Monoclinic NbV7Ru4 from first principles

This crystal was built from V2Ru (I4/mmm; itself a constructed crystal) by replacing 12.5% of the V by Nb in an ordered pattern.

How was it computed?
We optimised the atoms and lattice with plane-wave PBEsol, keeping the symmetry. For comparison we relaxed it with the machine-learned potential MACE-MPA-0 and r2SCAN.

Computing times, on virtual CPUs of a shared AMD EPYC server
Method | k-points | One run
PBEsol | 7×5×5 | 1.8 min on 1 CPU
r2SCAN | 7×5×5 | 1.7 min on 1 CPU
MACE-MPA-0 | n/a | under 1 s on 1 CPU
One run is the wall time to compute the 12-atom cell from scratch, at fixed geometry with those k-points, plus any analysis of its bands, orbitals and charges, which differs between methods.

The density of states is a broadened average over interpolated bands, and can be 20% or more from the value at the Fermi level itself.

Where are the atoms?
The crystal is monoclinic (Cm). Its primitive cell in POSCAR format:
NbV7Ru4
1.0
-1.4877 -1.4877 4.5199
5.9617 -0.0017 0.003
-0.0017 5.9617 0.003
Nb V Ru
1 7 4
Direct
0.6679 0.6668 0.6668
0.6589 0.6646 0.165
0.6589 0.165 0.6646
0.659 0.1651 0.1651
0.3343 0.8368 0.3302
0.3391 0.8385 0.8385
0.3366 0.3307 0.3307
0.3343 0.3302 0.8368
0.004 0.0052 0.0052
0.0022 0.0047 0.4961
0.0022 0.4961 0.0047
0.0027 0.4964 0.4964

What is known of its stability?
At 0 K, PBEsol finds no imaginary vibration at the zone centre. Its PBEsol energy of mixing from V2Ru and Nb2Ru in the I4/mmm structure is +25 meV/atom.

What does the calculation predict?
Property | PBEsol | MACE-MPA-0 | r2SCAN
Formation energy (eV/atom) | −0.272 | −0.281 | −0.331
Volume per atom (Å³) | 13.39 | 13.93 | 13.64
Bulk modulus (GPa) | 250 | 259 | 245
Density of states within 0.4 eV of E_F (states/eV per atom) | 0.84 | n/a | 0.78
Shear modulus (GPa) | 108 | 105 | 107
Debye temperature from elasticity (K) | 491 | 488 | 489

It has no band gap in PBEsol, and the states at the Fermi level are mainly V d.